Relaxed point defects in InP (F-43m)

Each is one defect in a periodic cell, named by the atoms that it adds and removes. Nearby atoms may have rearranged, and its site needn't be the most stable one. Unless it was free, the lattice is the bulk crystal's, which may come from another functional.

Tc in place of one In atom (In26P27Tc, charge +4), loosely relaxed in r2SCAN+rVV10:
54
Lattice="-8.8286 0 8.8286 0 8.8286 8.8286 -8.8286 8.8286 0" pbc="T T T"
In -2.986 3.001 0.076
In -5.867 5.884 0.065
In -2.961 0.04 2.964
In -5.868 2.951 2.957
In -0.063 2.991 2.982
In -8.774 5.887 2.955
In -2.957 5.884 2.965
In -5.86 8.797 2.971
P -4.409 4.395 4.419
P -7.362 7.364 4.434
P -10.277 10.262 4.429
In -8.757 3.005 5.833
In -2.994 8.79 5.833
In -5.864 0.042 5.861
In -2.954 2.943 5.874
In -11.765 5.905 5.898
In -5.871 5.882 5.864
In -0.055 5.885 5.87
In -8.823 8.825 5.924
In -5.917 11.784 5.911
P -7.371 4.438 7.372
P -10.299 7.348 7.358
P -4.437 7.367 7.36
P -13.227 10.261 7.378
P -7.357 10.29 7.361
P -10.284 13.206 7.37
In -5.854 2.985 8.762
In -8.824 5.929 8.832
In -2.964 5.88 8.763
In -11.735 8.823 8.836
In -5.92 8.828 8.825
In -8.826 11.742 8.832
Tc -8.826 17.632 8.832
P -16.366 10.149 10.116
P -10.163 16.306 10.143
P -10.28 4.44 10.291
P -13.219 7.364 10.304
P -7.351 7.352 10.305
P -10.298 10.29 10.299
P -4.426 10.265 10.286
P -13.243 13.243 10.304
P -7.364 13.206 10.295
In -8.829 8.83 11.734
In -11.75 11.783 11.739
In -5.892 5.899 11.761
P -10.289 7.371 13.224
P -7.37 10.268 13.23
P -13.249 10.367 13.238
P -16.173 13.249 13.246
P -10.322 13.248 13.238
P -13.241 16.171 13.242
P -13.246 13.244 16.174
P -16.323 16.31 16.344
P -10.104 10.136 16.388

Tc in place of one In atom (In26P27Tc, charge +2, atomic moments summing to 1.6 μB), relaxed in r2SCAN+rVV10:
54
Lattice="-8.8286 0 8.8286 0 8.8286 8.8286 -8.8286 8.8286 0" pbc="T T T"
In -5.878 5.886 0.043
In -2.951 2.961 0.057
In -5.881 2.958 2.949
In -0.051 2.959 2.949
In -5.884 8.802 2.944
In -2.951 0.046 2.952
In -8.789 5.886 2.95
In -2.955 5.889 2.955
P -4.412 4.408 4.416
P -7.359 7.364 4.426
P -10.29 10.287 4.43
In -5.876 0.046 5.876
In -8.777 2.959 5.879
In -2.946 2.956 5.88
In -11.761 5.897 5.896
In -5.875 5.888 5.872
In -0.041 5.887 5.877
In -8.823 8.829 5.907
In -2.948 8.8 5.882
In -5.898 11.769 5.898
P -7.363 4.436 7.363
P -10.299 7.36 7.358
P -4.428 7.364 7.361
P -13.226 10.287 7.365
P -7.357 10.297 7.36
P -10.29 13.226 7.367
In -5.881 2.958 8.773
In -8.828 5.919 8.828
In -2.952 5.885 8.785
In -11.75 8.83 8.832
In -5.906 8.83 8.825
In -8.827 11.752 8.829
Tc -8.823 17.613 8.833
P -16.342 10.165 10.138
P -10.192 16.303 10.186
P -10.292 4.437 10.296
P -13.228 7.365 10.298
P -7.357 7.36 10.301
P -10.297 10.298 10.299
P -4.429 10.288 10.295
P -13.246 13.237 10.306
P -7.364 13.226 10.293
In -5.895 5.896 11.761
In -8.833 8.83 11.75
In -11.76 11.768 11.758
P -10.296 7.365 13.232
P -13.243 10.325 13.244
P -7.364 10.288 13.228
P -16.177 13.239 13.241
P -10.309 13.237 13.246
P -13.242 16.176 13.243
P -13.238 13.238 16.179
P -16.294 16.303 16.297
P -10.135 10.154 16.358

Tc in place of one In atom (In26P27Tc), relaxed in r2SCAN+rVV10:
54
Lattice="-8.8286 0 8.8286 0 8.8286 8.8286 -8.8286 8.8286 0" pbc="T T T"
In -2.915 2.918 0.011
In -2.916 0.003 2.917
In -0.007 2.92 2.916
In -5.883 2.953 2.947
In -8.826 5.911 2.923
P -4.413 4.418 4.415
P -7.357 7.36 4.418
P -10.302 10.298 4.419
In -5.911 0.004 5.912
In -8.821 2.918 5.915
In -2.945 2.955 5.883
In -11.771 5.887 5.887
In -5.884 5.891 5.883
In -8.831 8.833 5.887
In -5.89 11.776 5.89
P -7.357 4.42 7.357
P -10.298 7.356 7.358
P -4.419 7.36 7.358
P -13.236 10.297 7.355
P -7.359 10.298 7.36
P -10.298 13.241 7.359
In -5.915 2.917 8.817
In -14.733 5.912 8.834
In -8.828 5.893 8.829
In -2.922 5.914 8.825
In -11.768 8.833 8.827
In -5.888 8.834 8.83
In -8.828 11.776 8.828
Tc -8.823 17.631 8.83
P -16.324 10.164 10.162
P -10.167 16.311 10.168
P -10.299 4.42 10.302
P -13.236 7.361 10.302
P -7.357 7.357 10.3
P -10.297 10.298 10.299
P -4.418 10.297 10.304
P -13.247 13.236 10.292
P -7.357 13.24 10.301
In -14.736 8.834 11.749
In -11.773 5.892 11.774
In -5.885 5.888 11.77
In -8.827 8.834 11.769
In -11.769 11.776 11.766
P -10.3 7.362 13.24
P -13.243 10.312 13.243
P -7.354 10.298 13.241
P -16.19 13.238 13.242
P -10.295 13.236 13.246
P -13.242 16.192 13.244
In -8.832 5.915 14.734
In -11.749 8.835 14.738
P -13.239 13.236 16.193
P -10.161 10.163 16.327
P -16.313 16.308 16.318

Tc in place of one In atom (In26P27Tc, charge -2), relaxed in r2SCAN+rVV10:
54
Lattice="-8.8286 0 8.8286 0 8.8286 8.8286 -8.8286 8.8286 0" pbc="T T T"
In -8.846 5.983 2.876
P -4.404 4.405 4.407
P -7.33 7.35 4.425
P -10.293 10.295 4.406
In -5.893 5.855 5.903
In -8.814 8.834 5.875
In -11.76 11.773 5.885
P -4.411 7.351 7.338
P -10.297 13.268 7.341
P -7.359 4.355 7.362
P -10.286 7.352 7.358
P -13.238 10.293 7.35
P -7.35 10.318 7.351
Tc -8.832 0.189 8.804
In -8.825 5.853 8.821
In -14.771 5.984 8.796
In -11.771 8.833 8.832
In -5.874 8.835 8.812
In -8.821 11.816 8.822
In -14.737 11.698 8.883
In -11.684 14.819 8.856
P -10.033 16.403 10.065
P -16.238 10.074 10.245
P -10.282 4.353 10.285
P -13.225 7.353 10.316
P -7.357 7.352 10.283
P -10.292 10.318 10.292
P -4.399 10.296 10.289
P -13.229 13.271 10.265
P -7.339 13.266 10.303
In -11.743 5.858 11.746
In -17.589 11.704 11.741
In -11.676 17.616 11.678
In -8.832 8.833 11.766
In -14.682 8.851 11.798
In -11.771 11.81 11.765
In -5.881 11.771 11.755
In -14.694 14.722 11.772
P -10.306 7.351 13.229
P -13.233 10.34 13.238
P -7.349 10.294 13.233
P -16.195 13.271 13.241
P -10.284 13.279 13.22
P -13.236 16.235 13.23
In -11.79 8.848 14.678
In -8.877 11.726 14.708
In -14.703 11.809 14.702
In -11.779 14.727 14.692
In -17.613 14.815 14.775
In -14.792 17.613 14.788
P -10.254 10.136 16.198
P -13.248 13.279 16.192
P -16.409 16.399 16.426
In -11.749 11.722 17.585

Tc in place of one In atom (In26P27Tc, charge -4), loosely relaxed in r2SCAN+rVV10:
54
Lattice="-8.8286 0 8.8286 0 8.8286 8.8286 -8.8286 8.8286 0" pbc="T T T"
P -4.414 4.406 4.415
P -7.368 7.313 4.396
P -10.285 10.304 4.399
In -5.905 5.878 5.915
In -8.818 8.818 5.859
In -11.771 11.756 5.896
P -7.344 10.294 7.348
P -7.361 4.353 7.371
P -10.3 7.346 7.361
P -4.381 7.323 7.367
P -13.274 10.299 7.372
P -10.306 13.245 7.351
Tc -8.836 0.179 8.818
In -8.825 5.849 8.832
In -11.806 8.818 8.839
In -5.849 8.822 8.817
In -8.83 11.789 8.826
In -14.764 11.713 8.944
In -11.652 14.781 8.923
P -10.018 16.407 10.046
P -16.288 10.126 10.216
P -10.282 4.353 10.3
P -13.27 7.317 10.291
P -7.353 7.354 10.301
P -10.313 10.294 10.309
P -4.379 10.299 10.29
P -7.352 13.243 10.305
P -13.238 13.268 10.293
In -11.747 5.877 11.747
In -14.749 8.859 11.747
In -17.542 11.718 11.741
In -8.921 14.768 11.669
In -11.652 17.592 11.67
In -8.84 8.822 11.801
In -11.807 11.789 11.792
In -5.887 11.756 11.761
In -14.686 14.711 11.794
P -13.25 10.289 13.236
P -16.177 13.269 13.25
P -10.313 13.259 13.232
P -13.24 16.259 13.243
P -10.288 7.318 13.267
P -7.368 10.304 13.264
In -11.745 8.872 14.729
In -8.929 11.736 14.748
In -14.688 11.79 14.686
In -11.797 14.707 14.692
In -17.564 14.773 14.822
In -14.827 17.591 14.821
P -13.249 13.26 16.186
P -10.214 10.161 16.258
P -16.453 16.404 16.45
In -11.721 11.732 17.557
In -14.825 14.774 17.563

Tc in place of one In atom (In26P27Tc, charge -3, atomic moments summing to 0.6 μB), relaxed in r2SCAN+rVV10:
54
Lattice="-8.8286 0 8.8286 0 8.8286 8.8286 -8.8286 8.8286 0" pbc="T T T"
P -4.409 4.4 4.412
P -7.344 7.333 4.407
P -10.287 10.297 4.399
In -5.895 5.869 5.907
In -8.812 8.826 5.864
In -11.765 11.758 5.89
P -7.343 10.307 7.346
P -10.303 13.252 7.344
P -7.356 4.36 7.366
P -4.391 7.338 7.352
P -10.289 7.351 7.359
P -13.258 10.296 7.363
Tc -8.842 0.173 8.805
In -8.823 5.853 8.827
In -11.787 8.825 8.834
In -5.858 8.831 8.812
In -8.821 11.803 8.822
In -14.753 11.707 8.917
In -11.669 14.795 8.889
P -10.021 16.386 10.054
P -16.276 10.11 10.223
P -10.285 4.362 10.295
P -13.248 7.335 10.303
P -7.353 7.357 10.291
P -10.3 10.307 10.297
P -4.386 10.296 10.29
P -7.341 13.249 10.307
P -13.233 13.269 10.28
In -17.567 11.715 11.739
In -8.878 14.786 11.69
In -11.657 17.598 11.666
In -11.749 5.871 11.751
In -8.835 8.83 11.783
In -14.723 8.864 11.761
In -11.785 11.799 11.779
In -5.884 11.756 11.762
In -14.685 14.723 11.782
P -10.295 7.336 13.249
P -13.238 10.309 13.234
P -16.181 13.271 13.24
P -10.298 13.272 13.228
P -13.24 16.257 13.238
P -7.359 10.297 13.256
In -11.759 8.863 14.709
In -8.902 11.737 14.73
In -14.69 11.8 14.689
In -11.788 14.725 14.688
In -17.588 14.788 14.794
In -14.817 17.597 14.815
P -10.238 10.167 16.23
P -13.246 13.273 16.184
P -16.437 16.381 16.442
In -11.739 11.735 17.575
In -14.794 14.788 17.595

Tc in place of one In atom (In26P27Tc, charge -1, atomic moments summing to 0.7 μB), loosely relaxed in r2SCAN+rVV10:
54
Lattice="-8.8286 0 8.8286 0 8.8286 8.8286 -8.8286 8.8286 0" pbc="T T T"
In -5.884 2.945 2.943
In -8.842 5.938 2.906
P -4.413 4.415 4.415
P -7.349 7.352 4.422
P -10.301 10.294 4.417
In -2.944 2.947 5.885
In -5.894 5.877 5.898
In -8.825 8.831 5.885
P -7.362 4.385 7.361
P -10.298 7.35 7.359
P -4.415 7.354 7.352
P -13.241 10.293 7.356
P -7.356 10.305 7.359
P -10.302 13.248 7.354
Tc -8.833 0.063 8.825
In -14.755 5.939 8.818
In -8.829 5.873 8.828
In -11.773 8.83 8.832
In -5.884 8.83 8.826
In -8.828 11.79 8.83
In -11.723 14.773 8.843
In -14.745 11.72 8.853
P -10.115 16.338 10.134
P -16.277 10.119 10.213
P -10.294 4.385 10.296
P -7.358 7.349 10.299
P -13.237 7.354 10.309
P -10.299 10.305 10.301
P -4.412 10.293 10.301
P -13.24 13.248 10.283
P -7.352 13.247 10.307
In -17.631 11.722 11.745
In -11.717 17.635 11.719
In -11.76 5.877 11.762
In -14.715 8.842 11.774
In -8.831 8.831 11.773
In -11.775 11.787 11.773
In -14.706 14.714 11.777
P -10.304 7.353 13.24
P -13.242 10.317 13.244
P -7.355 10.294 13.243
P -16.197 13.249 13.246
P -10.293 13.252 13.238
P -13.242 16.211 13.243
In -11.769 8.844 14.713
In -8.857 11.731 14.732
In -14.711 11.787 14.713
In -11.78 14.714 14.708
In -17.641 14.771 14.759
In -14.768 17.635 14.768
P -13.247 13.251 16.199
P -10.215 10.145 16.263
P -16.355 16.339 16.369
In -11.747 11.728 17.629

Tc in place of one In atom (In26P27Tc, charge +1, atomic moments summing to 0.8 μB), relaxed in r2SCAN+rVV10:
54
Lattice="-8.8286 0 8.8286 0 8.8286 8.8286 -8.8286 8.8286 0" pbc="T T T"
In -2.917 2.933 0.031
In -5.892 5.894 0.023
In -2.929 0.024 2.933
In -0.034 2.947 2.939
In -8.804 5.9 2.936
In -2.953 5.891 2.947
In -5.902 8.817 2.934
In -5.885 2.957 2.951
P -4.412 4.415 4.415
P -7.359 7.361 4.427
P -10.292 10.294 4.426
In -5.9 0.024 5.896
In -8.796 2.947 5.889
In -2.943 2.957 5.878
In -11.771 5.895 5.893
In -5.878 5.889 5.88
In -0.027 5.899 5.89
In -8.825 8.833 5.901
In -2.925 8.815 5.897
In -5.885 11.771 5.896
P -7.363 4.431 7.361
P -10.302 7.361 7.358
P -4.421 7.361 7.359
P -13.236 10.297 7.358
P -7.352 10.299 7.361
P -10.293 13.232 7.362
In -5.911 2.933 8.799
In -8.828 5.911 8.829
In -2.936 5.896 8.805
In -11.765 8.835 8.828
In -5.89 8.834 8.829
In -8.828 11.762 8.829
Tc -8.823 17.621 8.831
P -16.331 10.153 10.157
P -10.193 16.307 10.171
P -10.292 4.432 10.299
P -13.236 7.363 10.299
P -7.353 7.361 10.3
P -10.301 10.3 10.299
P -4.42 10.298 10.302
P -13.252 13.234 10.293
P -7.362 13.232 10.297
In -5.886 5.895 11.764
In -8.831 8.833 11.757
In -11.773 11.771 11.761
P -10.296 7.361 13.231
P -13.241 10.31 13.244
P -7.363 10.294 13.233
P -16.177 13.24 13.245
P -10.308 13.241 13.242
P -13.242 16.191 13.244
P -13.232 13.233 16.192
P -10.151 10.147 16.337
P -16.295 16.303 16.314

Tc in place of one In atom (In26P27Tc, charge +3, atomic moments summing to 1 μB), loosely relaxed in r2SCAN+rVV10:
54
Lattice="-8.8286 0 8.8286 0 8.8286 8.8286 -8.8286 8.8286 0" pbc="T T T"
In -5.884 5.89 0.04
In -2.955 2.97 0.06
In -2.946 0.033 2.947
In -8.789 5.891 2.943
In -5.887 8.815 2.943
In -5.879 2.955 2.954
In -0.056 2.967 2.955
In -2.957 5.892 2.954
P -4.411 4.406 4.418
P -7.359 7.359 4.425
P -10.293 10.28 4.425
In -5.88 0.033 5.883
In -8.769 2.973 5.868
In -2.946 2.952 5.879
In -11.767 5.899 5.889
In -5.872 5.891 5.873
In -0.043 5.888 5.881
In -8.827 8.836 5.903
In -2.945 8.809 5.882
In -5.9 11.779 5.898
P -7.363 4.438 7.364
P -10.302 7.352 7.357
P -4.424 7.361 7.362
P -13.232 10.283 7.362
P -7.358 10.288 7.361
P -10.293 13.218 7.364
In -5.878 2.964 8.772
In -8.827 5.922 8.83
In -2.947 5.886 8.786
In -11.757 8.838 8.828
In -5.9 8.839 8.831
In -8.827 11.764 8.83
Tc -8.823 17.621 8.833
P -16.344 10.158 10.137
P -10.188 16.302 10.179
P -10.292 4.439 10.296
P -13.233 7.361 10.298
P -7.352 7.353 10.303
P -10.297 10.287 10.299
P -4.424 10.284 10.3
P -13.246 13.234 10.302
P -7.359 13.218 10.299
In -5.89 5.896 11.767
In -8.827 8.836 11.754
In -11.76 11.778 11.755
P -10.295 7.361 13.232
P -13.242 10.321 13.244
P -7.361 10.281 13.234
P -16.181 13.236 13.241
P -10.308 13.234 13.244
P -13.243 16.179 13.243
P -13.239 13.234 16.181
P -16.302 16.301 16.303
P -10.133 10.145 16.361

Tc in place of one In atom (In26P27Tc), relaxed in HSE06:
54
Lattice="-8.8286 0 8.8286 0 8.8286 8.8286 -8.8286 8.8286 0" pbc="T T T"
In -2.908 2.912 0.007
In -2.916 0.008 2.916
In -0.004 2.914 2.908
In -5.885 2.95 2.945
In -8.828 5.914 2.92
P -4.413 4.418 4.415
P -7.356 7.361 4.413
P -10.298 10.3 4.417
In -5.911 0.007 5.912
In -8.825 2.914 5.92
In -2.944 2.95 5.884
In -5.885 5.894 5.883
In -8.829 8.832 5.886
P -7.355 4.418 7.356
P -10.301 7.354 7.356
P -4.415 7.362 7.357
P -13.24 10.3 7.358
P -7.356 10.302 7.357
P -10.299 13.242 7.357
In -5.919 2.915 8.822
In -14.737 5.915 8.83
In -8.828 5.89 8.829
In -2.918 5.917 8.824
In -11.771 8.833 8.828
In -5.888 8.833 8.829
In -8.828 11.777 8.828
Tc -8.826 17.623 8.832
P -16.319 10.164 10.165
P -10.178 16.307 10.179
P -10.3 4.418 10.303
P -13.242 7.361 10.301
P -7.355 7.354 10.304
P -10.3 10.302 10.301
P -4.417 10.299 10.301
P -13.244 13.238 10.285
P -7.356 13.243 10.301
In -14.739 8.839 11.746
In -11.773 5.894 11.773
In -8.828 8.834 11.771
In -11.772 11.779 11.771
In -14.712 14.712 11.773
P -10.3 7.361 13.245
P -13.242 10.305 13.245
P -7.356 10.3 13.243
P -16.2 13.237 13.241
P -10.288 13.237 13.247
P -13.241 16.198 13.243
In -8.83 5.917 14.739
In -11.744 8.839 14.742
In -14.715 11.78 14.714
In -11.774 14.712 14.713
P -13.238 13.235 16.201
P -10.163 10.163 16.322
P -16.305 16.309 16.31

Tc in place of one In atom (In26P27Tc, charge -1, atomic moments summing to 0.7 μB), relaxed in HSE06:
54
Lattice="-8.8286 0 8.8286 0 8.8286 8.8286 -8.8286 8.8286 0" pbc="T T T"
In -8.846 5.942 2.903
P -4.413 4.407 4.415
P -7.348 7.35 4.421
P -10.301 10.296 4.413
In -5.893 5.874 5.897
In -8.827 8.83 5.881
In -11.769 11.774 5.89
P -7.36 4.381 7.36
P -10.297 7.35 7.362
P -4.415 7.352 7.352
P -13.246 10.295 7.356
P -7.357 10.303 7.359
P -10.3 13.254 7.355
Tc -8.833 0.072 8.825
In -8.829 5.866 8.828
In -11.777 8.83 8.831
In -5.88 8.831 8.827
In -8.827 11.792 8.83
In -11.72 14.777 8.847
In -14.749 11.717 8.859
P -10.119 16.335 10.138
P -16.265 10.123 10.225
P -10.296 4.381 10.298
P -7.358 7.35 10.297
P -13.238 7.351 10.31
P -10.298 10.303 10.3
P -4.407 10.295 10.303
P -13.241 13.25 10.28
P -7.352 13.253 10.307
In -17.626 11.719 11.74
In -11.713 17.632 11.716
In -11.761 5.874 11.763
In -14.714 8.842 11.774
In -8.83 8.83 11.776
In -11.774 11.79 11.773
In -5.887 11.771 11.768
In -14.707 14.713 11.778
P -10.304 7.351 13.241
P -13.242 10.316 13.244
P -7.354 10.295 13.248
P -16.202 13.25 13.246
P -10.289 13.253 13.239
P -13.243 16.214 13.243
In -11.77 8.845 14.713
In -8.862 11.728 14.735
In -14.712 11.79 14.713
In -11.78 14.716 14.707
In -17.636 14.776 14.762
In -14.772 17.632 14.771
P -10.228 10.152 16.25
P -13.246 13.253 16.201
P -16.351 16.336 16.365
In -11.744 11.725 17.623
In -14.758 14.772 17.642

Tc in place of one In atom (In26P27Tc, charge -2), relaxed in HSE06:
54
Lattice="-8.8286 0 8.8286 0 8.8286 8.8286 -8.8286 8.8286 0" pbc="T T T"
P -4.406 4.4 4.409
P -7.334 7.345 4.419
P -10.293 10.295 4.403
In -5.891 5.862 5.903
In -8.814 8.833 5.873
In -11.756 11.77 5.889
P -4.405 7.35 7.344
P -13.244 10.294 7.349
P -7.348 10.32 7.35
P -10.296 13.272 7.341
P -7.354 4.356 7.356
P -10.289 7.35 7.356
Tc -8.837 0.2 8.806
In -8.821 5.852 8.818
In -11.774 8.833 8.829
In -5.872 8.835 8.813
In -8.819 11.82 8.823
In -14.744 11.696 8.886
In -11.679 14.818 8.864
P -10.04 16.401 10.066
P -16.23 10.077 10.247
P -10.282 4.359 10.287
P -13.229 7.346 10.307
P -7.355 7.35 10.287
P -10.293 10.319 10.292
P -4.394 10.293 10.29
P -13.232 13.269 10.26
P -7.338 13.271 10.306
In -11.745 5.86 11.748
In -17.586 11.698 11.732
In -8.858 14.813 11.697
In -11.672 17.611 11.675
In -14.685 8.848 11.792
In -8.829 8.836 11.768
In -11.772 11.815 11.768
In -5.883 11.766 11.753
In -14.691 14.719 11.775
P -10.296 7.346 13.23
P -13.233 10.337 13.237
P -7.347 10.295 13.241
P -16.204 13.27 13.236
P -10.278 13.278 13.226
P -13.238 16.242 13.232
In -11.785 8.844 14.678
In -8.882 11.722 14.716
In -14.701 11.816 14.7
In -11.783 14.725 14.689
In -17.602 14.818 14.784
In -14.797 17.61 14.793
P -10.265 10.138 16.191
P -13.243 13.277 16.199
P -16.408 16.403 16.426
In -11.742 11.719 17.585
In -14.779 14.814 17.613

Tc in place of one In atom (In26P27Tc, charge +4), loosely relaxed in HSE06:
54
Lattice="-8.8286 0 8.8286 0 8.8286 8.8286 -8.8286 8.8286 0" pbc="T T T"
In -3.03 3.042 0.108
In -5.863 5.877 0.067
In -5.877 2.962 2.948
In -2.974 0.053 2.978
In -0.085 3.016 3.009
In -8.765 5.877 2.96
In -2.96 5.88 2.962
In -5.84 8.755 2.989
P -4.411 4.395 4.418
P -7.363 7.36 4.435
P -10.277 10.262 4.431
In -8.724 3.043 5.795
In -3.025 8.737 5.803
In -5.849 0.052 5.852
In -2.948 2.955 5.883
In -11.756 5.915 5.902
In -5.87 5.88 5.865
In -0.063 5.872 5.865
In -8.814 8.82 5.927
In -5.915 11.767 5.909
P -7.373 4.439 7.379
P -10.298 7.364 7.359
P -4.437 7.363 7.371
P -13.227 10.261 7.38
P -7.361 10.3 7.36
P -10.28 13.222 7.378
In -5.823 3.015 8.74
In -8.828 5.94 8.828
In -2.967 5.871 8.763
In -11.731 8.819 8.843
In -5.932 8.825 8.817
In -8.825 11.738 8.832
Tc -8.817 17.608 8.842
P -16.388 10.107 10.09
P -10.158 16.324 10.152
P -10.275 4.44 10.286
P -13.219 7.361 10.297
P -7.356 7.362 10.302
P -10.297 10.299 10.296
P -4.429 10.26 10.285
P -7.368 13.223 10.286
P -13.239 13.253 10.318
In -8.839 8.825 11.726
In -11.75 11.767 11.74
In -5.901 5.907 11.756
P -10.284 7.363 13.221
P -7.37 10.261 13.228
P -13.249 10.358 13.236
P -16.165 13.254 13.25
P -10.332 13.257 13.232
P -13.242 16.168 13.241
P -13.251 13.255 16.157
P -16.327 16.325 16.336
P -10.061 10.078 16.436

Tc in place of one In atom (In26P27Tc, charge -4), relaxed in HSE06:
54
Lattice="-8.8286 0 8.8286 0 8.8286 8.8286 -8.8286 8.8286 0" pbc="T T T"
P -4.413 4.402 4.415
P -7.367 7.311 4.388
P -10.286 10.302 4.396
In -5.9 5.883 5.912
In -8.815 8.815 5.854
In -11.766 11.754 5.899
P -7.358 4.361 7.369
P -10.303 7.348 7.357
P -4.373 7.321 7.368
P -13.274 10.298 7.372
P -7.346 10.294 7.35
P -10.305 13.25 7.351
Tc -8.836 0.173 8.82
In -8.826 5.853 8.831
In -11.81 8.815 8.841
In -5.846 8.82 8.816
In -8.83 11.793 8.827
In -14.771 11.712 8.944
In -11.65 14.779 8.931
P -10.024 16.405 10.049
P -16.292 10.128 10.209
P -10.285 4.36 10.303
P -13.279 7.315 10.292
P -7.35 7.354 10.303
P -10.311 10.293 10.307
P -4.378 10.301 10.289
P -7.352 13.249 10.304
P -13.242 13.264 10.292
In -14.757 8.869 11.74
In -17.541 11.715 11.73
In -8.929 14.77 11.664
In -11.651 17.591 11.665
In -11.75 5.883 11.75
In -8.842 8.819 11.804
In -11.807 11.79 11.794
In -5.892 11.754 11.758
In -14.685 14.708 11.797
P -13.249 10.287 13.237
P -16.181 13.265 13.245
P -10.308 13.255 13.237
P -13.24 16.263 13.244
P -10.287 7.317 13.275
P -7.369 10.303 13.267
In -11.736 8.879 14.737
In -14.687 11.79 14.683
In -11.799 14.703 14.69
In -8.932 11.732 14.761
In -17.556 14.774 14.825
In -14.83 17.59 14.824
P -13.247 13.256 16.188
P -10.208 10.157 16.265
P -16.451 16.403 16.447
In -11.712 11.729 17.554
In -14.829 14.776 17.555

Tc in place of one In atom (In26P27Tc, charge -3, atomic moments summing to 0.6 μB), relaxed in HSE06:
54
Lattice="-8.8286 0 8.8286 0 8.8286 8.8286 -8.8286 8.8286 0" pbc="T T T"
P -4.407 4.4 4.413
P -7.346 7.331 4.4
P -10.288 10.299 4.395
In -5.892 5.876 5.904
In -8.812 8.826 5.859
In -11.764 11.754 5.893
P -7.343 10.307 7.347
P -10.3 13.253 7.342
P -7.353 4.367 7.362
P -4.385 7.337 7.356
P -10.295 7.353 7.354
P -13.265 10.294 7.362
Tc -8.845 0.172 8.807
In -8.824 5.858 8.825
In -11.792 8.825 8.835
In -5.856 8.83 8.813
In -8.822 11.804 8.824
In -14.758 11.71 8.916
In -11.666 14.793 8.894
P -10.028 16.381 10.055
P -16.272 10.118 10.219
P -10.286 4.368 10.297
P -13.258 7.337 10.3
P -7.35 7.355 10.295
P -10.3 10.306 10.3
P -4.381 10.297 10.291
P -13.235 13.268 10.278
P -7.34 13.253 10.307
In -17.564 11.713 11.729
In -8.887 14.787 11.684
In -11.653 17.593 11.664
In -11.751 5.878 11.751
In -8.833 8.829 11.788
In -14.731 8.87 11.755
In -11.788 11.801 11.783
In -5.884 11.754 11.76
In -14.684 14.718 11.788
P -13.237 10.303 13.237
P -16.189 13.267 13.239
P -10.293 13.269 13.231
P -13.238 16.259 13.238
P -10.291 7.333 13.254
P -7.357 10.298 13.26
In -11.75 8.864 14.716
In -8.903 11.735 14.737
In -14.688 11.801 14.687
In -11.792 14.719 14.687
In -17.58 14.791 14.8
In -14.822 17.589 14.818
P -10.238 10.171 16.229
P -13.245 13.269 16.19
P -16.435 16.381 16.441
In -11.73 11.733 17.573
In -14.8 14.79 17.586
